Relaxed surfaces of O7Se2Nd6 (P-3m1)

Miller indices refer to the conventional cell with roughly a = 4.0 Å, c = 40.1 Å. A slab's termination, or an adsorbate's site, needn't be the most stable one. Unless it was free, the lattice is the bulk crystal's, which may come from another functional.

A (01-16) slab (48 Nd, 56 O and 16 Se atoms), relaxed in r2SCAN with the first 52 atoms held:
120
Lattice="3.957 0 0 0 45.039 0 0 0 27.2703" pbc="T T F"
O 1.978 9.683 11.394
O 0 1.797 11.589
Nd 1.978 34.396 11.552
Nd 0 26.534 11.735
Se 1.978 28.879 11.816
Nd 1.978 18.645 11.931
Nd 0 31.223 11.897
O 0 36.194 11.914
Nd 0 41.136 11.946
Se 0 20.989 12.012
Nd 0 10.755 12.128
Nd 1.978 23.333 12.093
Se 1.978 13.099 12.209
Nd 1.978 2.865 12.325
Nd 0 15.443 12.29
Nd 1.978 37.991 12.276
O 1.978 42.933 12.307
Se 0 5.209 12.406
Nd 1.978 7.554 12.487
O 1.978 32.291 12.633
Nd 0 44.731 12.669
O 0 24.405 12.827
O 1.978 16.515 13.024
O 0 39.04 13.021
O 0 8.625 13.221
O 1.978 0.745 13.412
O 1.978 34.907 13.858
O 0 27.027 14.05
O 1.978 19.138 14.246
O 0 41.651 14.249
O 0 11.248 14.443
O 1.978 3.362 14.638
Nd 0 35.961 14.601
Nd 1.978 28.099 14.784
Se 0 30.443 14.865
Nd 1.978 32.787 14.946
Nd 0 20.209 14.98
O 1.978 37.758 14.963
Nd 1.978 42.7 14.995
Se 1.978 22.553 15.061
Nd 0 24.898 15.142
Nd 1.978 12.319 15.177
Se 0 14.664 15.258
Nd 1.978 17.008 15.339
Nd 0 39.555 15.325
Nd 0 4.429 15.374
O 0 44.498 15.356
Se 1.978 6.774 15.455
Nd 0 9.118 15.536
Nd 1.978 1.256 15.718
O 0 33.855 15.682
O 1.978 25.969 15.876
O 1.978 31.756 7.941
O 0 23.793 8.113
O 1.978 15.893 8.307
O 0 38.548 8.319
O 0 8.021 8.508
Se 0 27.32 8.532
Nd 0 32.791 8.597
O 1.978 0.186 8.694
Se 1.978 19.403 8.739
Nd 1.978 24.857 8.679
Se 0 11.516 8.938
Nd 0 16.959 8.877
Nd 1.978 29.645 8.892
Nd 1.978 39.592 8.981
Se 1.978 3.665 9.122
Nd 1.978 9.082 9.083
Nd 0 21.721 9.105
O 1.978 34.806 9.092
Nd 0 1.245 9.268
Nd 1.978 13.828 9.303
Nd 0 36.503 9.364
Nd 0 5.954 9.502
O 0 41.537 9.476
O 0 30.675 9.644
Nd 1.978 43.216 9.784
O 1.978 22.761 9.854
O 0 14.869 10.054
O 1.978 37.536 10.051
O 1.978 6.998 10.253
O 0 44.257 10.456
O 0 33.301 10.823
O 1.978 25.45 10.971
O 0 17.559 11.172
O 1.978 40.08 11.224
O 1.978 40.612 16.046
O 0 18.094 16.098
O 1.978 10.203 16.299
O 0 2.351 16.447
O 0 36.434 16.814
O 1.978 28.654 17.017
O 0 20.783 17.217
O 1.978 43.156 17.22
O 1.978 12.891 17.416
Nd 1.978 37.476 17.487
O 0 4.978 17.627
Nd 0 29.698 17.768
O 0 39.155 17.795
Nd 0 44.188 17.906
Nd 1.978 21.824 17.967
Nd 0 34.407 18.002
Se 1.978 31.987 18.149
O 1.978 0.846 18.178
Nd 0 13.932 18.166
Nd 1.978 26.57 18.188
Se 0 24.137 18.332
Nd 1.978 41.099 18.289
Nd 1.978 6.008 18.378
Nd 0 18.694 18.394
Se 1.978 16.249 18.532
Nd 1.978 10.795 18.591
O 1.978 35.466 18.577
Nd 0 2.862 18.674
Se 0 8.333 18.738
O 0 27.632 18.762
O 1.978 19.76 18.963
O 0 42.143 18.952
O 0 11.86 19.157
O 1.978 3.896 19.329

A (0001) slab (12 Nd, 14 O and 4 Se atoms), relaxed in r2SCAN:
30
Lattice="3.957 0 0 -1.9785 3.4269 0 0 0 53.8163" pbc="T T F"
O 0 2.285 7.789
Nd 1.978 1.142 8.382
Se 0 0 10.43
Nd 0 2.285 12.48
O 1.978 1.142 13.098
O 0 2.285 14.873
Nd 1.978 1.142 15.491
Se 0 0 17.539
Nd 0 2.285 19.587
O 1.978 1.142 20.2
O 0 2.285 21.969
Nd 1.978 1.142 22.566
O 0 0 24
Nd 0 2.285 25.434
O 1.978 1.142 26.027
O 0 2.285 27.789
Nd 1.978 1.142 28.382
O 0 0 29.816
Nd 0 2.285 31.25
O 1.978 1.142 31.847
O 0 2.285 33.616
Nd 1.978 1.142 34.23
Se 0 0 36.278
Nd 0 2.285 38.326
O 1.978 1.142 38.944
O 0 2.285 40.719
Nd 1.978 1.142 41.337
Se 0 0 43.386
Nd 0 2.285 45.434
O 1.978 1.142 46.027

A (0001) slab (12 Nd, 14 O and 4 Se atoms), relaxed in RPBE:
30
Lattice="4.0019 0 0 -2.001 3.4658 0 0 0 54.5222" pbc="T T F"
O 0 2.311 7.781
Nd 2.001 1.155 8.387
Se 0 0 10.464
Nd 0 2.311 12.544
O 2.001 1.155 13.166
O 0 2.311 14.97
Nd 2.001 1.155 15.592
Se 0 0 17.67
Nd 0 2.311 19.748
O 2.001 1.155 20.369
O 0 2.311 22.159
Nd 2.001 1.155 22.767
O 0 0 24.267
Nd 0 2.311 25.765
O 2.001 1.155 26.372
O 0 2.311 28.15
Nd 2.001 1.155 28.757
O 0 0 30.256
Nd 0 2.311 31.755
O 2.001 1.155 32.363
O 0 2.311 34.154
Nd 2.001 1.155 34.774
Se 0 0 36.852
Nd 0 2.311 38.93
O 2.001 1.155 39.552
O 0 2.311 41.356
Nd 2.001 1.155 41.978
Se 0 0 44.058
Nd 0 2.311 46.135
O 2.001 1.155 46.742

A (0001) slab with C added as an adsorbate (1 C, 36 Nd, 42 O and 12 Se atoms, net moment 2 μB), relaxed in RPBE with the first 81 atoms held:
91
Lattice="0 6.9316 0 -6.0029 3.4658 0 0 0 54.5222" pbc="T T F"
O -4.002 2.311 6.531
O 0 2.311 6.531
O -2.001 5.776 6.531
Nd -2.001 1.155 7.137
Nd -4.002 4.621 7.137
Nd 0 4.621 7.137
Se 0 0 9.214
Se -2.001 3.466 9.214
Se -4.002 6.932 9.214
Nd -4.002 2.311 11.294
Nd 0 2.311 11.294
Nd -2.001 5.776 11.294
O -2.001 1.155 11.916
O -4.002 4.621 11.916
O 0 4.621 11.916
O -4.002 2.311 13.72
O 0 2.311 13.72
O -2.001 5.776 13.72
Nd -2.001 1.155 14.342
Nd -4.002 4.621 14.342
Nd 0 4.621 14.342
Se 0 0 16.42
Se -2.001 3.466 16.42
Se -4.002 6.932 16.42
Nd -4.002 2.311 18.498
Nd 0 2.311 18.498
Nd -2.001 5.776 18.498
O -2.001 1.155 19.119
O -4.002 4.621 19.119
O 0 4.621 19.119
O -4.002 2.311 20.909
O 0 2.311 20.909
O -2.001 5.776 20.909
Nd -2.001 1.155 21.517
Nd -4.002 4.621 21.517
Nd 0 4.621 21.517
O 0 0 23.017
O -2.001 3.466 23.017
O -4.002 6.932 23.017
Nd -4.002 2.311 24.515
Nd 0 2.311 24.515
Nd -2.001 5.776 24.515
O -2.001 1.155 25.122
O -4.002 4.621 25.122
O 0 4.621 25.122
O -4.002 2.311 26.9
O 0 2.311 26.9
O -2.001 5.776 26.9
Nd -2.001 1.155 27.507
Nd -4.002 4.621 27.507
Nd 0 4.621 27.507
O 0 0 29.006
O -2.001 3.466 29.006
O -4.002 6.932 29.006
Nd -4.002 2.311 30.505
Nd 0 2.311 30.505
Nd -2.001 5.776 30.505
O -2.001 1.155 31.113
O -4.002 4.621 31.113
O 0 4.621 31.113
O -4.002 2.311 32.904
O 0 2.311 32.904
O -2.001 5.776 32.904
Nd -2.001 1.155 33.524
Nd -4.002 4.621 33.524
Nd 0 4.621 33.524
Se 0 0 35.602
Se -2.001 3.466 35.602
Se -4.002 6.932 35.602
Nd -4.002 2.311 37.68
Nd 0 2.311 37.68
Nd -2.001 5.776 37.68
O -2.001 1.155 38.302
O -4.002 4.621 38.302
O 0 4.621 38.302
O -4.002 2.311 40.106
O 0 2.311 40.106
O -2.001 5.776 40.106
Nd -2.001 1.155 40.728
Nd -4.002 4.621 40.728
Nd 0 4.621 40.728
Se -5.958 3.491 42.798
Se -2.046 3.496 42.819
Se -3.998 6.877 42.819
Nd -0.142 2.339 44.884
Nd -1.799 5.893 44.894
Nd -4.049 9.105 44.884
O -0.002 4.558 45.482
O -2.056 8.117 45.482
O -3.661 4.818 45.888
C -4.737 4.196 46.315

A (0001) slab with C added as an adsorbate (1 C, 36 Nd, 42 O and 12 Se atoms, net moment 2 μB), relaxed in RPBE with the first 81 atoms held:
91
Lattice="0 6.9316 0 -6.0029 3.4658 0 0 0 54.5222" pbc="T T F"
O -4.002 2.311 6.531
O 0 2.311 6.531
O -2.001 5.776 6.531
Nd -2.001 1.155 7.137
Nd -4.002 4.621 7.137
Nd 0 4.621 7.137
Se 0 0 9.214
Se -2.001 3.466 9.214
Se -4.002 6.932 9.214
Nd -4.002 2.311 11.294
Nd 0 2.311 11.294
Nd -2.001 5.776 11.294
O -2.001 1.155 11.916
O -4.002 4.621 11.916
O 0 4.621 11.916
O -4.002 2.311 13.72
O 0 2.311 13.72
O -2.001 5.776 13.72
Nd -2.001 1.155 14.342
Nd -4.002 4.621 14.342
Nd 0 4.621 14.342
Se 0 0 16.42
Se -2.001 3.466 16.42
Se -4.002 6.932 16.42
Nd -4.002 2.311 18.498
Nd 0 2.311 18.498
Nd -2.001 5.776 18.498
O -2.001 1.155 19.119
O -4.002 4.621 19.119
O 0 4.621 19.119
O -4.002 2.311 20.909
O 0 2.311 20.909
O -2.001 5.776 20.909
Nd -2.001 1.155 21.517
Nd -4.002 4.621 21.517
Nd 0 4.621 21.517
O 0 0 23.017
O -2.001 3.466 23.017
O -4.002 6.932 23.017
Nd -4.002 2.311 24.515
Nd 0 2.311 24.515
Nd -2.001 5.776 24.515
O -2.001 1.155 25.122
O -4.002 4.621 25.122
O 0 4.621 25.122
O -4.002 2.311 26.9
O 0 2.311 26.9
O -2.001 5.776 26.9
Nd -2.001 1.155 27.507
Nd -4.002 4.621 27.507
Nd 0 4.621 27.507
O 0 0 29.006
O -2.001 3.466 29.006
O -4.002 6.932 29.006
Nd -4.002 2.311 30.505
Nd 0 2.311 30.505
Nd -2.001 5.776 30.505
O -2.001 1.155 31.113
O -4.002 4.621 31.113
O 0 4.621 31.113
O -4.002 2.311 32.904
O 0 2.311 32.904
O -2.001 5.776 32.904
Nd -2.001 1.155 33.524
Nd -4.002 4.621 33.524
Nd 0 4.621 33.524
Se 0 0 35.602
Se -2.001 3.466 35.602
Se -4.002 6.932 35.602
Nd -4.002 2.311 37.68
Nd 0 2.311 37.68
Nd -2.001 5.776 37.68
O -2.001 1.155 38.302
O -4.002 4.621 38.302
O 0 4.621 38.302
O -4.002 2.311 40.106
O 0 2.311 40.106
O -2.001 5.776 40.106
Nd -2.001 1.155 40.728
Nd -4.002 4.621 40.728
Nd 0 4.621 40.728
Se -5.967 3.478 42.807
Se -2.039 3.489 42.814
Se -3.994 6.895 42.807
Nd -0.076 2.356 44.899
Nd -1.866 5.831 44.864
Nd -3.981 9.099 44.864
O -1.978 8.032 45.463
O -5.943 8.097 45.464
C -4.13 4.695 45.965
O -3.106 4.105 46.44

A (0001) slab (36 Nd, 42 O and 12 Se atoms), relaxed in RPBE with the first 81 atoms held:
90
Lattice="0 6.9316 0 -6.0029 3.4658 0 0 0 54.5222" pbc="T T F"
O -4.002 2.311 6.531
O 0 2.311 6.531
O -2.001 5.776 6.531
Nd -2.001 1.155 7.137
Nd -4.002 4.621 7.137
Nd 0 4.621 7.137
Se 0 0 9.214
Se -2.001 3.466 9.214
Se -4.002 6.932 9.214
Nd -4.002 2.311 11.294
Nd 0 2.311 11.294
Nd -2.001 5.776 11.294
O -2.001 1.155 11.916
O -4.002 4.621 11.916
O 0 4.621 11.916
O -4.002 2.311 13.72
O 0 2.311 13.72
O -2.001 5.776 13.72
Nd -2.001 1.155 14.342
Nd -4.002 4.621 14.342
Nd 0 4.621 14.342
Se 0 0 16.42
Se -2.001 3.466 16.42
Se -4.002 6.932 16.42
Nd -4.002 2.311 18.498
Nd 0 2.311 18.498
Nd -2.001 5.776 18.498
O -2.001 1.155 19.119
O -4.002 4.621 19.119
O 0 4.621 19.119
O -4.002 2.311 20.909
O 0 2.311 20.909
O -2.001 5.776 20.909
Nd -2.001 1.155 21.517
Nd -4.002 4.621 21.517
Nd 0 4.621 21.517
O 0 0 23.017
O -2.001 3.466 23.017
O -4.002 6.932 23.017
Nd -4.002 2.311 24.515
Nd 0 2.311 24.515
Nd -2.001 5.776 24.515
O -2.001 1.155 25.122
O -4.002 4.621 25.122
O 0 4.621 25.122
O -4.002 2.311 26.9
O 0 2.311 26.9
O -2.001 5.776 26.9
Nd -2.001 1.155 27.507
Nd -4.002 4.621 27.507
Nd 0 4.621 27.507
O 0 0 29.006
O -2.001 3.466 29.006
O -4.002 6.932 29.006
Nd -4.002 2.311 30.505
Nd 0 2.311 30.505
Nd -2.001 5.776 30.505
O -2.001 1.155 31.113
O -4.002 4.621 31.113
O 0 4.621 31.113
O -4.002 2.311 32.904
O 0 2.311 32.904
O -2.001 5.776 32.904
Nd -2.001 1.155 33.524
Nd -4.002 4.621 33.524
Nd 0 4.621 33.524
Se 0 0 35.602
Se -2.001 3.466 35.602
Se -4.002 6.932 35.602
Nd -4.002 2.311 37.68
Nd 0 2.311 37.68
Nd -2.001 5.776 37.68
O -2.001 1.155 38.302
O -4.002 4.621 38.302
O 0 4.621 38.302
O -4.002 2.311 40.106
O 0 2.311 40.106
O -2.001 5.776 40.106
Nd -2.001 1.155 40.728
Nd -4.002 4.621 40.728
Nd 0 4.621 40.728
Se -5.999 3.468 42.803
Se -1.997 3.469 42.801
Se -3.997 6.933 42.801
Nd -0.003 2.31 44.874
Nd -2.006 5.773 44.878
Nd -4.004 9.239 44.874
O -4.007 4.618 45.485
O -0.005 4.615 45.481
O -2.009 8.085 45.481
